Relaxed structures from a DFT study of an O vacancy holding one H in amorphous In-Ga-Zn oxide (In:Ga:Zn = 5:1:6)

They can include metastable forms and reference structures, such as a clean host or a free molecule. Learned potentials proposed many of the starting structures, and made any amorphous part.

A periodic cell (Ga6In30O90Zn36), relaxed in r2SCAN:
162
Lattice="12.7285 0 0 0 12.7285 0 0 0 12.7285" pbc="T T T"
Zn 0.635 1.913 0.006
O 7.305 12.65 0.012
O 4.351 3.03 0.079
O 8.324 3.03 0.172
O 5.308 7.163 0.169
Ga 12.496 7.253 0.187
In 4.861 5.052 0.287
O 8.093 6.032 0.312
O 0.259 5.455 0.452
In 7.012 10.545 0.455
Zn 11.394 4.371 0.591
O 11.643 2.448 0.679
O 11.806 9.93 0.745
Zn 3.963 1.258 0.976
O 2.895 5.813 1.016
Zn 9.614 6.903 1.105
O 3.351 8.99 1.079
O 8.964 10.333 1.344
In 10.631 11.581 1.364
O 9.708 0.77 1.548
O 2.069 1.278 1.469
Zn 1.361 12.134 1.529
O 5.795 1.557 1.702
Zn 5.121 8.376 1.75
In 8.203 4.435 1.838
O 0.337 7.869 1.837
O 10.201 5.087 1.941
In 7.685 0.695 2.044
O 5.998 4.616 2.12
O 6.291 9.787 2.246
O 12.3 12.607 2.242
Zn 1.865 9.042 2.321
In 1.344 6.012 2.419
Zn 11.602 9.01 2.549
In 11.249 1.649 2.709
O 9.969 7.911 2.71
Zn 8.629 9.419 2.987
O 1.515 10.809 3.003
O 7.994 2.694 3.052
O 12.678 2.939 3.255
O 5.167 7.249 3.345
In 1.91 2.279 3.392
In 5.817 2.845 3.438
O 7.755 11.998 3.486
Ga 6.252 5.848 3.564
O 8.061 5.758 3.608
O 10.764 10.627 3.559
O 2.032 4.538 3.681
O 2.187 7.639 3.698
O 12.33 6.084 3.777
O 4.563 12.189 3.815
In 10.158 6.199 3.994
Zn 12.583 11.637 3.968
O 3.853 2.539 4.171
In 6.169 10.743 4.201
Ga 3.839 7.771 4.508
In 2.876 11.296 4.497
O 1.591 0.436 4.571
O 10.276 1.226 4.593
Zn 9.158 2.885 4.586
Zn 9.239 12.31 4.565
O 7.874 9.391 4.718
O 4.207 9.55 4.809
In 12.646 4.298 4.859
O 5.552 4.657 4.853
Zn 0.626 7.344 4.943
O 6.336 1.488 4.981
O 12.672 9.106 5.016
O 10.515 4.296 5.085
Zn 4.546 0.817 5.191
In 3.352 4.444 5.283
In 10.652 9.81 5.557
O 10.151 7.633 5.729
O 1.374 3.069 5.752
O 3.617 6.539 5.829
O 12.197 11.607 5.886
Ga 1.533 1.292 6.229
O 8.145 3.422 6.236
Zn 8.215 8.219 6.188
O 5.97 11.342 6.259
O 9.5 11.517 6.318
O 0.271 5.945 6.41
Ga 7.056 1.913 6.562
O 2.632 11.07 6.625
In 6.445 4.796 6.741
In 0.714 10.148 6.731
O 3.366 1.071 6.771
Zn 4.574 10.147 6.808
Zn 10.037 3.731 6.946
O 7.586 6.545 7.008
In 11.075 0.261 7.079
O 3.206 4.268 7.367
In 11.489 7.125 7.351
Zn 3.025 7.495 7.39
In 7.649 11.318 7.517
O 0.359 0.949 7.578
O 5.856 2.912 7.552
O 11.447 9.297 7.557
O 7.799 0.693 7.666
Zn 1.385 4.961 7.687
O 1.412 8.525 7.678
O 4.584 8.558 7.84
O 7.821 9.259 7.835
O 10.357 2.078 7.874
Zn 3.946 2.511 7.897
O 10.365 5.344 8.013
Zn 3.246 12.295 8.125
Zn 6.265 7.585 8.201
O 5.754 5.591 8.596
Zn 8.489 5.73 8.55
O 0.348 3.82 8.881
O 2.211 6.401 8.874
O 10.943 11.939 8.921
O 4.615 11.34 9.068
In 8.687 1.802 9.184
Ga 11.225 10.153 9.203
In 3.86 5.242 9.319
In 0.785 1.899 9.442
O 8.177 3.843 9.365
O 2.529 0.756 9.503
O 11.985 6.942 9.487
Zn 6.177 3.488 9.615
O 4.205 3.199 9.682
In 11.557 4.849 9.709
In 1.24 8.169 9.733
Zn 4.683 9.453 9.712
O 7.566 11.49 9.823
Zn 7.928 9.503 9.884
O 6.264 8.31 10.008
O 0.114 9.976 10.105
O 9.934 9.286 10.152
O 8.608 6.507 10.315
O 6.639 1.552 10.431
Zn 10.318 7.429 10.477
In 5.656 12.332 10.612
O 3.126 8.966 10.739
Zn 11.298 12.653 10.692
O 9.716 1.204 10.849
O 0.245 0.719 11.131
Zn 2.164 12.558 11.15
Zn 3.434 2.315 11.161
O 3.47 5.619 11.312
Zn 8.626 12.279 11.281
O 10.606 4.395 11.439
In 8.498 4.617 11.388
O 1.615 3.031 11.492
O 6.35 4.4 11.513
In 7.004 7.309 11.666
O 4.014 0.5 11.842
O 1.046 7.952 11.847
O 5.343 10.643 11.887
O 10.3 11.543 11.945
O 7.997 9.106 11.978
Zn 0.342 10.031 12.029
Zn 1.936 4.735 12.282
In 3.174 7.491 12.277
Zn 9.946 9.55 12.282
In 6.358 2.295 12.38
O 10.771 7.532 12.395
Zn 3.538 10.35 12.355
O 1.813 11.273 12.537
Zn 9.945 1.93 12.602

A periodic cell (Ga6HIn30O89Zn36, charge +1), relaxed in r2SCAN:
162
Lattice="12.7285 0 0 0 12.7285 0 0 0 12.7285" pbc="T T T"
Zn 0.642 1.88 0.115
O 4.376 3.024 0.117
O 5.304 7.156 0.142
O 8.346 3.034 0.163
Ga 12.487 7.265 0.172
In 4.869 5.052 0.285
O 8.086 6.033 0.289
O 0.252 5.465 0.441
In 7.021 10.558 0.433
Zn 11.388 4.38 0.579
O 11.643 2.465 0.719
O 11.82 9.951 0.737
Zn 3.984 1.214 0.963
O 2.898 5.824 1.018
Zn 9.609 6.911 1.079
O 3.359 8.987 1.075
O 8.982 10.336 1.306
In 10.64 11.6 1.304
O 9.714 0.773 1.545
O 2.085 1.248 1.459
Zn 1.344 12.099 1.524
O 5.798 1.537 1.695
Zn 5.128 8.358 1.73
In 8.204 4.438 1.828
O 0.325 7.881 1.822
O 10.197 5.107 1.921
In 7.69 0.695 2.029
O 6.003 4.609 2.115
O 6.375 9.71 2.233
O 12.296 12.602 2.241
Zn 1.856 9.051 2.301
In 1.341 6.028 2.415
Zn 11.566 9.026 2.513
In 11.236 1.627 2.742
O 9.951 7.923 2.696
Zn 8.513 9.348 2.898
O 8.001 2.687 3.039
O 1.491 10.807 3.019
O 12.687 2.871 3.317
O 5.15 7.23 3.325
In 1.937 2.27 3.352
In 5.822 2.837 3.428
O 7.705 11.973 3.434
Ga 6.25 5.842 3.562
O 8.058 5.769 3.588
O 10.719 10.693 3.582
O 2.006 4.518 3.668
O 2.163 7.656 3.695
O 12.322 6.09 3.758
O 4.557 12.184 3.784
In 10.151 6.182 3.968
Zn 12.548 11.62 3.984
O 3.856 2.551 4.164
In 6.152 10.732 4.185
Zn 9.294 12.131 4.399
Ga 3.828 7.775 4.483
In 2.864 11.313 4.489
O 1.638 0.489 4.569
O 10.235 1.135 4.635
Zn 9.149 2.837 4.584
O 7.902 9.379 4.705
In 12.651 4.306 4.841
O 4.214 9.552 4.774
O 5.565 4.647 4.854
Zn 0.592 7.374 4.923
O 6.334 1.484 4.978
O 10.513 4.259 5.036
O 12.604 9.14 4.976
Zn 4.546 0.808 5.171
In 3.364 4.46 5.249
In 10.556 9.706 5.507
O 10.126 7.571 5.725
O 3.603 6.544 5.8
O 1.346 3.145 5.875
O 12.231 11.731 5.921
Ga 1.54 1.335 6.226
O 8.163 3.398 6.241
Zn 8.161 8.177 6.167
O 5.927 11.338 6.246
O 9.432 11.417 6.246
O 0.273 5.947 6.386
Ga 7.084 1.877 6.551
O 2.597 11.037 6.599
In 0.646 10.161 6.715
O 3.376 1.066 6.758
In 6.44 4.753 6.752
Zn 4.544 10.109 6.772
In 10.804 0.216 6.913
Zn 10.068 3.73 6.907
O 7.553 6.519 7.003
O 3.275 4.28 7.337
In 11.509 7.125 7.339
H 0.552 0.987 7.41
Zn 2.967 7.479 7.356
O 11.403 9.303 7.515
In 7.601 11.29 7.493
O 7.943 0.669 7.6
O 5.897 2.855 7.582
Zn 1.4 4.877 7.602
O 1.341 8.503 7.633
O 10.453 2.062 7.823
O 4.54 8.532 7.822
O 7.769 9.232 7.811
Zn 3.97 2.508 7.857
O 10.373 5.334 7.985
Zn 3.223 12.268 8.077
Zn 6.23 7.557 8.195
Zn 8.498 5.726 8.528
O 5.759 5.544 8.618
O 2.175 6.368 8.838
O 11.042 11.984 8.825
O 0.326 3.793 8.857
In 8.734 1.83 9.147
O 4.581 11.349 9.065
Ga 11.22 10.181 9.159
In 3.842 5.241 9.301
O 2.314 0.632 9.411
O 8.196 3.842 9.351
O 11.969 6.951 9.476
Zn 6.162 3.475 9.616
In 0.885 2.067 9.725
O 4.138 3.173 9.661
In 11.543 4.872 9.69
In 1.229 8.157 9.705
Zn 4.655 9.449 9.673
O 7.551 11.494 9.787
Zn 7.903 9.499 9.854
O 6.233 8.307 9.991
O 9.919 9.32 10.105
O 0.101 9.97 10.074
O 8.611 6.508 10.294
O 6.628 1.552 10.414
Zn 10.303 7.465 10.451
In 5.644 12.337 10.591
Zn 11.308 12.677 10.624
O 3.115 8.963 10.722
O 9.728 1.217 10.824
Zn 2.136 12.515 11.124
O 0.22 0.738 11.223
Zn 3.498 2.363 11.225
Zn 8.625 12.29 11.238
O 3.458 5.604 11.302
O 10.616 4.374 11.421
In 8.501 4.619 11.373
O 6.348 4.372 11.5
O 1.629 3.026 11.559
In 7 7.313 11.642
O 3.963 0.511 11.791
O 1.041 7.947 11.825
O 7.985 9.116 11.94
O 5.337 10.681 11.902
O 10.312 11.553 11.886
Zn 0.336 10.02 11.997
Zn 9.932 9.567 12.242
Zn 1.922 4.776 12.29
In 3.173 7.492 12.261
Zn 3.536 10.341 12.344
In 6.393 2.283 12.378
O 10.763 7.558 12.373
O 1.808 11.253 12.532
Zn 9.972 1.938 12.588
O 7.32 12.666 12.713

A periodic cell (Ga6HIn30O89Zn36, charge +1), relaxed in HSE06:
162
Lattice="12.7285 0 0 0 12.7285 0 0 0 12.7285" pbc="T T T"
O 7.34 12.671 0.028
Zn 0.636 1.891 0.11
O 4.388 3.029 0.119
O 5.316 7.145 0.136
O 8.342 3.043 0.167
Ga 12.497 7.243 0.165
In 4.882 5.051 0.275
O 8.069 6.022 0.279
In 7.031 10.574 0.445
O 0.259 5.453 0.458
Zn 11.382 4.374 0.573
O 11.637 2.459 0.727
O 11.769 9.95 0.688
Zn 3.985 1.218 0.95
O 2.904 5.821 1.016
Zn 9.602 6.887 1.062
O 3.359 8.97 1.068
O 8.983 10.349 1.331
In 10.618 11.617 1.267
O 2.08 1.253 1.464
Zn 1.344 12.104 1.533
O 9.714 0.781 1.557
O 5.803 1.545 1.701
Zn 5.134 8.358 1.728
In 8.198 4.438 1.829
O 0.31 7.891 1.809
O 10.184 5.099 1.914
In 7.693 0.701 2.052
O 6.002 4.614 2.119
O 6.357 9.736 2.221
O 12.273 12.558 2.238
Zn 1.854 9.049 2.295
In 1.346 6.034 2.407
Zn 11.495 9.011 2.431
In 11.258 1.597 2.743
O 9.913 7.9 2.685
Zn 8.495 9.341 2.914
O 7.988 2.695 3.037
O 1.506 10.808 3.025
In 1.944 2.28 3.338
O 12.694 2.842 3.334
O 5.157 7.234 3.327
In 5.823 2.852 3.423
O 7.699 11.997 3.462
Ga 6.254 5.846 3.563
O 8.059 5.76 3.582
O 10.723 10.627 3.61
O 1.989 4.524 3.67
O 12.319 6.09 3.747
O 2.167 7.643 3.665
O 4.557 12.185 3.808
In 10.148 6.179 3.955
Zn 12.536 11.533 3.969
O 3.852 2.593 4.143
In 6.149 10.74 4.189
Zn 9.309 12.102 4.405
Ga 3.825 7.786 4.463
In 2.865 11.329 4.49
O 1.679 0.527 4.565
O 10.236 1.125 4.602
Zn 9.148 2.824 4.579
O 7.818 9.358 4.691
In 12.649 4.311 4.818
O 4.193 9.559 4.764
O 5.566 4.67 4.865
Zn 0.601 7.366 4.912
O 6.309 1.527 4.99
O 10.519 4.263 5.018
O 12.67 9.144 5.035
Zn 4.523 0.845 5.155
In 3.365 4.492 5.232
In 10.633 9.704 5.545
O 10.135 7.591 5.716
O 3.567 6.564 5.775
O 1.306 3.184 5.914
O 12.247 11.696 5.923
Ga 1.54 1.368 6.214
O 8.17 3.393 6.244
Zn 8.162 8.195 6.169
O 5.945 11.324 6.255
O 9.459 11.402 6.256
O 0.257 5.967 6.388
Ga 7.081 1.886 6.556
O 2.61 11.065 6.585
In 0.692 10.16 6.744
O 3.368 1.094 6.759
In 6.442 4.761 6.756
Zn 4.541 10.108 6.755
In 10.845 0.181 6.917
Zn 10.082 3.723 6.884
O 7.563 6.515 7.013
O 3.285 4.302 7.306
In 11.482 7.099 7.336
H 0.529 0.972 7.368
Zn 2.992 7.471 7.37
O 11.439 9.269 7.536
In 7.61 11.292 7.489
O 7.922 0.675 7.613
O 5.914 2.874 7.592
Zn 1.387 4.849 7.582
O 1.434 8.571 7.701
O 10.461 2.031 7.778
Zn 3.983 2.543 7.833
O 4.567 8.535 7.815
O 7.798 9.249 7.815
O 10.37 5.312 7.989
Zn 3.219 12.293 8.075
Zn 6.243 7.557 8.21
Zn 8.497 5.708 8.539
O 5.74 5.556 8.602
O 2.175 6.353 8.834
O 11.072 11.959 8.822
O 0.313 3.786 8.88
In 8.778 1.841 9.105
O 4.548 11.356 9.089
Ga 11.237 10.157 9.169
In 3.841 5.241 9.298
O 2.28 0.639 9.405
O 8.194 3.818 9.363
O 11.954 6.936 9.465
O 4.123 3.186 9.649
Zn 6.157 3.437 9.631
In 0.893 2.082 9.747
In 11.539 4.873 9.69
In 1.238 8.14 9.716
Zn 4.646 9.441 9.657
O 7.533 11.502 9.783
Zn 7.906 9.518 9.858
O 6.247 8.319 10.003
O 9.926 9.317 10.116
O 0.102 9.939 10.09
O 8.604 6.497 10.302
O 6.579 1.528 10.461
Zn 10.299 7.46 10.463
In 5.618 12.332 10.592
Zn 11.292 12.684 10.615
O 3.13 8.945 10.741
O 9.714 1.237 10.804
Zn 2.12 12.522 11.127
O 0.205 0.754 11.218
Zn 3.516 2.371 11.222
Zn 8.589 12.329 11.23
O 3.47 5.605 11.301
O 10.606 4.382 11.408
In 8.49 4.615 11.374
O 6.35 4.35 11.503
O 1.639 3.027 11.564
In 7.011 7.331 11.647
O 3.931 0.514 11.79
O 1.054 7.913 11.82
O 5.344 10.72 11.933
O 10.28 11.584 11.878
O 7.988 9.124 11.963
Zn 0.36 10.001 12.005
Zn 9.934 9.584 12.23
Zn 1.936 4.777 12.293
In 3.189 7.48 12.265
Zn 3.543 10.327 12.346
In 6.4 2.283 12.4
O 10.776 7.528 12.376
O 1.807 11.248 12.539
Zn 9.958 1.936 12.593

A periodic cell (Ga6In30O90Zn36), relaxed in HSE06:
162
Lattice="12.7285 0 0 0 12.7285 0 0 0 12.7285" pbc="T T T"
O 7.319 12.65 0.049
O 4.366 3.036 0.074
O 8.32 3.041 0.171
O 5.321 7.153 0.163
Ga 12.508 7.233 0.18
In 4.871 5.052 0.275
O 8.082 6.025 0.302
O 0.265 5.444 0.467
In 7.018 10.559 0.471
Zn 11.387 4.367 0.581
O 11.632 2.443 0.681
O 11.774 9.93 0.715
Zn 3.962 1.268 0.962
O 2.903 5.811 1.012
Zn 9.615 6.878 1.091
O 3.351 8.974 1.072
In 10.614 11.586 1.35
O 8.963 10.339 1.37
O 2.067 1.281 1.477
Zn 1.361 12.139 1.542
O 9.704 0.77 1.553
O 5.801 1.567 1.703
In 8.193 4.439 1.833
O 0.334 7.873 1.823
Zn 5.125 8.375 1.75
O 10.187 5.076 1.934
In 7.686 0.704 2.06
O 5.993 4.624 2.122
O 6.264 9.814 2.237
O 12.279 12.575 2.245
Zn 1.867 9.042 2.317
In 1.352 6.018 2.409
Zn 11.556 8.99 2.487
In 11.26 1.626 2.702
O 9.948 7.885 2.703
O 7.976 2.709 3.042
Zn 8.635 9.406 3.006
O 1.527 10.81 3.015
O 12.679 2.91 3.268
In 1.91 2.284 3.385
In 5.812 2.86 3.429
O 5.173 7.252 3.35
O 7.743 12.025 3.509
O 8.06 5.754 3.601
Ga 6.253 5.85 3.565
O 10.781 10.569 3.58
O 2.013 4.543 3.677
O 2.189 7.629 3.673
O 12.327 6.083 3.766
O 4.562 12.188 3.839
In 10.155 6.192 3.986
Zn 12.573 11.578 3.964
O 3.845 2.576 4.149
In 6.168 10.75 4.198
O 10.256 1.236 4.549
Ga 3.833 7.777 4.492
In 2.877 11.309 4.502
O 1.619 0.464 4.573
Zn 9.15 2.893 4.573
Zn 9.238 12.311 4.586
O 7.821 9.368 4.703
In 12.643 4.3 4.834
O 4.186 9.552 4.801
O 5.548 4.678 4.863
Zn 0.631 7.336 4.931
O 6.313 1.531 4.989
O 10.521 4.303 5.074
O 12.72 9.105 5.072
Zn 4.525 0.853 5.172
In 3.342 4.467 5.266
In 10.703 9.802 5.582
O 10.155 7.642 5.726
O 1.352 3.099 5.766
O 3.574 6.554 5.806
O 12.22 11.595 5.902
Ga 1.534 1.32 6.223
O 8.147 3.424 6.235
Zn 8.212 8.23 6.191
O 5.991 11.319 6.26
O 9.523 11.503 6.325
O 0.256 5.957 6.413
Ga 7.056 1.923 6.563
O 2.64 11.09 6.613
In 6.443 4.802 6.743
O 3.36 1.095 6.77
In 0.746 10.147 6.752
Zn 4.572 10.14 6.787
Zn 10.043 3.715 6.932
O 7.588 6.538 7.022
In 11.102 0.23 7.104
O 3.211 4.287 7.34
In 11.467 7.102 7.346
Zn 3.042 7.494 7.4
In 7.654 11.319 7.512
O 0.361 0.969 7.568
O 5.875 2.927 7.561
O 11.47 9.266 7.571
O 7.786 0.696 7.666
Zn 1.375 4.945 7.677
O 1.491 8.592 7.742
O 10.346 2.042 7.845
O 4.606 8.559 7.834
O 7.846 9.275 7.837
Zn 3.959 2.543 7.873
O 10.365 5.322 8.014
Zn 3.25 12.312 8.121
Zn 6.273 7.58 8.218
O 5.732 5.597 8.581
Zn 8.493 5.71 8.558
O 0.345 3.811 8.901
O 2.211 6.391 8.869
O 10.982 11.909 8.924
O 4.6 11.349 9.086
In 8.695 1.8 9.166
Ga 11.24 10.123 9.211
In 3.855 5.242 9.316
In 0.789 1.893 9.435
O 8.177 3.823 9.376
O 2.514 0.758 9.502
O 11.97 6.925 9.476
Zn 6.173 3.468 9.627
O 4.196 3.212 9.669
In 11.557 4.847 9.703
In 1.251 8.156 9.744
Zn 4.677 9.449 9.697
O 7.558 11.5 9.82
Zn 7.93 9.519 9.886
O 6.277 8.32 10.018
O 0.112 9.941 10.125
O 9.937 9.281 10.162
O 8.6 6.498 10.321
O 6.62 1.534 10.461
Zn 10.314 7.422 10.489
In 5.643 12.328 10.614
Zn 11.283 12.654 10.69
O 9.703 1.213 10.835
O 3.141 8.951 10.756
O 0.233 0.732 11.116
Zn 3.442 2.323 11.153
Zn 2.156 12.568 11.157
O 3.482 5.623 11.308
Zn 8.601 12.301 11.284
O 10.599 4.41 11.422
In 8.491 4.616 11.387
O 1.625 3.032 11.501
O 6.355 4.384 11.515
In 7.015 7.328 11.672
O 3.998 0.506 11.838
O 1.061 7.92 11.843
O 5.353 10.677 11.912
O 7.997 9.117 12
Zn 0.363 10.017 12.04
O 10.28 11.564 11.95
Zn 1.948 4.736 12.283
In 3.189 7.481 12.28
Zn 9.947 9.564 12.273
In 6.364 2.299 12.392
O 10.785 7.511 12.4
Zn 3.547 10.337 12.358
O 1.815 11.272 12.546
Zn 9.928 1.921 12.606
Zn 0.623 1.925 12.721

A periodic cell (Ga6HIn30O89Zn36, charge -1), relaxed in r2SCAN:
162
Lattice="12.7285 0 0 0 12.7285 0 0 0 12.7285" pbc="T T T"
O 4.374 3.061 0.084
O 8.313 3.048 0.158
O 5.321 7.192 0.168
Ga 12.497 7.303 0.221
In 4.867 5.082 0.287
O 8.114 6.064 0.313
In 7.021 10.549 0.448
O 0.246 5.502 0.492
Zn 11.399 4.392 0.597
O 11.617 2.462 0.681
O 11.864 9.952 0.803
Zn 3.949 1.294 0.995
O 2.913 5.885 1.051
Zn 9.637 6.929 1.12
O 3.355 9.027 1.097
O 8.995 10.32 1.316
In 10.657 11.583 1.346
O 9.702 0.758 1.505
O 2.09 1.261 1.534
Zn 1.364 12.151 1.563
O 5.801 1.567 1.69
In 8.196 4.461 1.828
Zn 5.117 8.377 1.756
O 10.197 5.104 1.947
O 0.349 7.889 1.874
In 7.686 0.716 2.026
O 5.997 4.64 2.12
O 6.33 9.754 2.236
O 12.29 12.622 2.275
In 1.338 6.028 2.442
Zn 1.874 9.067 2.353
Zn 11.644 9.046 2.646
In 11.213 1.655 2.706
O 9.997 7.935 2.732
O 7.977 2.719 3.028
Zn 8.6 9.4 2.958
O 1.507 10.828 3.047
O 12.654 2.915 3.284
In 1.887 2.245 3.443
In 5.806 2.85 3.425
O 5.164 7.254 3.353
O 7.696 11.969 3.412
O 8.059 5.784 3.604
Ga 6.248 5.853 3.577
O 10.704 10.701 3.609
O 2.017 4.534 3.676
O 2.18 7.651 3.73
O 12.315 6.071 3.792
O 4.541 12.209 3.823
In 10.152 6.201 4.007
Zn 12.6 11.738 4.033
O 3.847 2.553 4.161
In 6.138 10.744 4.183
Zn 9.26 12.148 4.422
O 10.124 1.174 4.498
Ga 3.84 7.775 4.519
In 2.861 11.342 4.546
Zn 9.117 2.876 4.586
O 1.54 0.434 4.667
O 7.864 9.38 4.706
O 4.209 9.557 4.794
In 12.627 4.283 4.87
O 5.553 4.656 4.856
O 12.616 9.058 4.95
O 6.321 1.489 4.969
Zn 0.624 7.309 4.97
O 10.493 4.279 5.09
Zn 4.51 0.852 5.206
In 3.335 4.431 5.287
In 10.639 9.78 5.578
O 1.402 3.115 5.764
O 3.627 6.529 5.828
O 10.134 7.604 5.757
O 12.192 11.529 5.936
H 12.226 1.37 6.105
O 8.131 3.42 6.243
Zn 8.194 8.211 6.184
O 5.954 11.325 6.242
O 9.449 11.496 6.275
Ga 1.297 1.341 6.355
O 0.273 5.918 6.426
Ga 7.041 1.904 6.553
In 0.716 10.077 6.698
O 2.636 11.007 6.652
O 3.337 1.062 6.764
In 6.42 4.785 6.758
Zn 4.577 10.112 6.802
In 10.905 0.29 6.9
Zn 10.03 3.715 6.955
O 7.574 6.534 7.02
O 3.235 4.278 7.377
In 11.494 7.091 7.377
Zn 3.021 7.45 7.403
In 7.608 11.318 7.513
O 7.819 0.689 7.643
O 5.846 2.893 7.558
O 11.445 9.261 7.559
Zn 1.383 4.896 7.705
O 1.378 8.453 7.654
O 4.571 8.53 7.844
O 7.813 9.262 7.826
O 10.334 2.078 7.916
Zn 3.919 2.489 7.905
O 10.392 5.312 8.044
Zn 3.325 12.287 8.093
Zn 6.25 7.558 8.215
Zn 8.518 5.725 8.545
O 5.736 5.577 8.613
O 11.08 11.991 8.811
O 0.419 3.753 8.936
O 2.2 6.385 8.893
O 4.718 11.323 9.021
In 0.791 1.643 9.065
In 8.651 1.805 9.2
Ga 11.251 10.191 9.172
In 3.837 5.221 9.348
O 8.167 3.858 9.367
O 2.638 0.679 9.533
O 12.001 6.918 9.512
Zn 6.168 3.517 9.614
O 4.206 3.188 9.696
In 11.631 4.791 9.733
In 1.232 8.155 9.738
Zn 4.692 9.46 9.714
O 7.597 11.502 9.82
Zn 7.942 9.506 9.865
O 6.268 8.313 10.003
O 9.958 9.312 10.121
O 0.123 9.974 10.101
O 8.622 6.531 10.306
O 6.657 1.567 10.421
Zn 10.342 7.442 10.468
In 5.666 12.342 10.615
Zn 11.32 12.705 10.624
O 3.121 8.991 10.733
O 9.718 1.197 10.843
O 0.281 0.776 11.02
Zn 3.392 2.323 11.171
Zn 2.17 12.589 11.176
O 3.483 5.66 11.335
Zn 8.663 12.26 11.289
In 8.507 4.641 11.38
O 6.359 4.445 11.508
O 10.61 4.426 11.451
O 1.679 3.095 11.649
In 7.014 7.321 11.661
O 4.063 0.527 11.873
O 1.048 7.982 11.865
O 8.004 9.126 11.949
O 5.343 10.643 11.883
O 10.374 11.54 11.905
Zn 0.342 10.058 12.029
In 3.179 7.533 12.285
Zn 9.956 9.56 12.263
In 6.34 2.317 12.365
Zn 1.961 4.78 12.374
O 10.776 7.585 12.401
Zn 3.536 10.389 12.368
Zn 9.929 1.946 12.586
Zn 0.565 1.951 12.636
O 1.809 11.303 12.555
O 7.321 12.636 12.72

A periodic cell (Ga6HIn30O89Zn36, charge -1), relaxed in HSE06:
162
Lattice="12.7285 0 0 0 12.7285 0 0 0 12.7285" pbc="T T T"
O 7.331 12.643 0.039
O 4.402 3.065 0.09
O 8.292 3.09 0.158
O 5.326 7.189 0.168
Ga 12.507 7.295 0.226
In 4.877 5.084 0.282
O 8.096 6.07 0.306
O 0.247 5.498 0.515
In 7.032 10.569 0.475
O 11.541 2.493 0.638
Zn 11.362 4.434 0.588
O 11.811 9.939 0.738
Zn 4.002 1.272 1.008
O 2.918 5.89 1.062
Zn 9.622 6.928 1.114
O 3.348 9.023 1.094
O 9.008 10.331 1.345
In 10.65 11.598 1.313
O 9.699 0.759 1.493
Zn 1.402 12.18 1.587
O 2.27 1.161 1.738
O 5.843 1.591 1.7
In 8.176 4.484 1.83
Zn 5.114 8.383 1.761
O 10.171 5.114 1.948
O 0.329 7.899 1.877
In 7.703 0.729 2.076
O 5.987 4.662 2.131
O 6.332 9.76 2.237
O 12.284 12.592 2.251
In 1.341 6.026 2.445
Zn 1.869 9.06 2.363
Zn 11.572 9.047 2.554
In 11.249 1.64 2.666
O 9.964 7.921 2.732
O 7.959 2.755 3.017
Zn 8.569 9.386 2.97
O 1.518 10.818 3.061
O 12.682 2.906 3.233
In 5.806 2.875 3.427
O 5.165 7.262 3.361
O 7.705 11.967 3.431
In 1.908 2.237 3.489
O 8.059 5.795 3.605
Ga 6.251 5.868 3.588
O 10.762 10.653 3.633
O 2.007 4.555 3.706
O 2.188 7.63 3.708
O 12.312 6.056 3.789
O 4.565 12.187 3.865
In 10.155 6.2 4.006
Zn 12.616 11.705 4.035
O 3.869 2.598 4.196
In 6.151 10.739 4.201
O 10.08 1.188 4.364
Zn 9.297 12.13 4.414
Ga 3.834 7.773 4.515
In 2.872 11.338 4.543
Zn 9.119 2.885 4.563
O 1.539 0.403 4.695
O 7.805 9.353 4.701
In 12.629 4.256 4.833
O 4.197 9.55 4.797
O 5.563 4.69 4.879
O 6.34 1.519 4.962
Zn 0.642 7.273 4.966
O 10.508 4.277 5.08
O 12.694 9.026 5.057
Zn 4.537 0.866 5.197
In 3.341 4.453 5.29
In 10.728 9.775 5.603
O 1.372 3.054 5.715
O 10.143 7.614 5.747
O 3.589 6.543 5.825
H 12.054 1.379 6.016
O 12.238 11.493 5.966
O 8.146 3.418 6.243
Zn 8.208 8.229 6.198
O 5.984 11.303 6.262
O 9.49 11.49 6.266
Ga 1.352 1.3 6.354
O 0.259 5.9 6.434
Ga 7.054 1.912 6.549
O 2.666 11.02 6.646
In 0.773 10.069 6.733
O 3.378 1.063 6.764
In 6.442 4.786 6.764
Zn 4.58 10.105 6.789
In 10.938 0.269 6.919
Zn 10.05 3.681 6.943
O 7.574 6.536 7.045
O 3.2 4.267 7.361
In 11.482 7.068 7.362
Zn 3.046 7.447 7.431
In 7.643 11.321 7.502
O 7.815 0.692 7.643
O 5.87 2.906 7.559
O 11.464 9.211 7.581
Zn 1.364 4.893 7.723
O 1.461 8.508 7.739
O 7.866 9.287 7.836
Zn 3.94 2.508 7.889
O 4.598 8.534 7.851
O 10.331 2.067 7.956
O 10.386 5.297 8.026
Zn 3.335 12.299 8.103
Zn 6.25 7.541 8.241
O 5.698 5.574 8.594
Zn 8.528 5.719 8.557
O 11.074 11.939 8.786
In 0.773 1.608 8.934
O 0.403 3.717 8.946
O 2.199 6.367 8.904
O 4.686 11.334 9.073
In 8.632 1.819 9.191
Ga 11.259 10.149 9.175
O 8.156 3.86 9.38
In 3.823 5.209 9.36
O 2.599 0.707 9.516
O 11.993 6.884 9.497
Zn 6.159 3.522 9.629
O 4.201 3.195 9.691
In 11.61 4.774 9.694
Zn 4.685 9.456 9.71
In 1.234 8.136 9.761
O 7.581 11.509 9.821
Zn 7.95 9.521 9.869
O 6.282 8.324 10.015
O 9.967 9.297 10.144
O 0.12 9.946 10.11
O 8.614 6.535 10.313
O 6.644 1.56 10.452
Zn 10.351 7.425 10.483
In 5.656 12.339 10.633
Zn 11.239 12.697 10.568
O 9.671 1.207 10.834
O 3.134 8.978 10.76
O 0.203 0.81 10.854
Zn 3.411 2.332 11.183
Zn 2.155 12.627 11.164
O 3.488 5.661 11.345
Zn 8.621 12.275 11.299
O 10.604 4.452 11.418
In 8.495 4.659 11.379
O 6.357 4.452 11.507
O 1.707 3.101 11.687
In 7.019 7.35 11.674
O 4.051 0.534 11.863
O 1.059 7.96 11.871
O 5.349 10.679 11.93
O 10.347 11.566 11.899
O 8.004 9.144 11.976
Zn 0.365 10.062 12.027
Zn 0.287 2.11 12.29
In 3.193 7.527 12.297
Zn 9.963 9.57 12.257
In 6.35 2.329 12.378
Zn 1.972 4.788 12.404
O 10.787 7.55 12.41
Zn 3.531 10.388 12.37
O 1.798 11.338 12.538
Zn 9.84 1.928 12.593
